Relaxed structures: Ge/Si0.03125Ge0.96875 on Si0.75Ge0.25(110)

Each layer is strained to the substrate's lattice, and an alloy is one quasirandom cell.

A superlattice of the two layers (Ge126Si2), relaxed in r2SCAN:
128
Lattice="7.7584 0 0 0 10.972 0 0 0 32.4258" pbc="T T T"
Ge 0 0.017 1.011
Ge 3.879 0.018 1.017
Ge 1.94 4.095 1.016
Ge 5.819 4.095 1.016
Ge 0 5.503 1.018
Ge 3.879 5.504 1.016
Ge 1.94 9.581 1.016
Ge 5.818 9.581 1.016
Ge 0 1.351 3.043
Ge 3.879 1.352 3.046
Ge 1.94 2.76 3.045
Ge 5.819 2.76 3.045
Ge 0 6.839 3.046
Ge 3.879 6.839 3.045
Ge 1.94 8.247 3.046
Ge 5.819 8.247 3.046
Ge 0 0.018 5.075
Ge 3.879 0.018 5.075
Ge 1.939 4.095 5.074
Ge 5.819 4.095 5.074
Ge 0 5.504 5.075
Ge 3.879 5.504 5.075
Ge 1.94 9.582 5.075
Ge 5.819 9.582 5.075
Ge 0 1.351 7.106
Ge 3.879 1.352 7.104
Ge 1.939 2.76 7.104
Ge 5.819 2.76 7.104
Ge 0 6.839 7.103
Ge 3.879 6.839 7.104
Ge 1.939 8.247 7.104
Ge 5.819 8.247 7.104
Ge 0 0.018 9.139
Ge 3.879 0.018 9.132
Ge 1.939 4.095 9.133
Ge 5.819 4.095 9.133
Ge 0 5.504 9.131
Ge 3.879 5.503 9.133
Ge 1.94 9.581 9.133
Ge 5.819 9.581 9.133
Ge 0 1.355 11.17
Ge 3.879 1.353 11.16
Ge 1.94 2.762 11.162
Ge 5.818 2.762 11.162
Ge 0 6.838 11.16
Ge 3.879 6.835 11.165
Ge 1.94 8.245 11.161
Ge 5.818 8.245 11.161
Ge 0 0.019 13.201
Ge 3.879 0.018 13.187
Ge 1.938 4.094 13.194
Ge 5.821 4.094 13.194
Ge 0 5.504 13.188
Ge 3.879 5.504 13.198
Ge 1.939 9.582 13.187
Ge 5.819 9.582 13.187
Ge 3.879 1.354 15.214
Ge 1.934 2.753 15.22
Ge 5.824 2.753 15.22
Ge 0 6.841 15.213
Ge 3.879 6.851 15.222
Ge 1.935 8.255 15.219
Ge 5.823 8.255 15.219
Ge 0 1.33 15.252
Si 0 0.015 17.244
Ge 3.879 0.018 17.239
Ge 1.94 4.098 17.239
Ge 5.818 4.098 17.239
Ge 0 5.504 17.238
Ge 3.879 5.505 17.24
Ge 1.913 9.607 17.24
Ge 5.846 9.607 17.24
Ge 0 1.333 19.236
Ge 3.879 1.355 19.263
Ge 1.935 2.755 19.26
Ge 5.824 2.755 19.26
Ge 0 6.84 19.263
Ge 3.879 6.847 19.261
Ge 1.936 8.253 19.259
Ge 5.823 8.253 19.259
Ge 0 0.02 21.287
Ge 3.879 0.017 21.288
Ge 1.935 4.092 21.288
Ge 5.823 4.092 21.288
Ge 0 5.505 21.288
Ge 3.879 5.503 21.288
Ge 1.938 9.583 21.288
Ge 5.82 9.583 21.288
Ge 0 1.333 23.338
Ge 3.879 1.355 23.313
Ge 1.935 2.755 23.316
Ge 5.824 2.755 23.316
Ge 0 6.841 23.313
Ge 3.879 6.847 23.315
Ge 1.936 8.253 23.316
Ge 5.823 8.253 23.316
Si 0 0.014 25.33
Ge 3.879 0.018 25.337
Ge 1.94 4.098 25.336
Ge 5.818 4.098 25.336
Ge 0 5.504 25.338
Ge 3.879 5.506 25.336
Ge 1.913 9.607 25.336
Ge 5.845 9.607 25.336
Ge 0 1.33 27.323
Ge 3.879 1.354 27.362
Ge 1.934 2.753 27.355
Ge 5.824 2.753 27.355
Ge 0 6.842 27.362
Ge 3.879 6.851 27.354
Ge 1.935 8.255 27.356
Ge 5.823 8.255 27.356
Ge 0 0.019 29.374
Ge 3.879 0.017 29.388
Ge 1.937 4.093 29.381
Ge 5.821 4.093 29.381
Ge 0 5.505 29.388
Ge 3.879 5.503 29.377
Ge 1.939 9.583 29.388
Ge 5.82 9.583 29.388
Ge 0 1.354 31.405
Ge 3.879 1.353 31.415
Ge 1.94 2.762 31.412
Ge 5.818 2.762 31.412
Ge 0 6.838 31.416
Ge 3.879 6.835 31.41
Ge 1.94 8.245 31.414
Ge 5.818 8.245 31.414
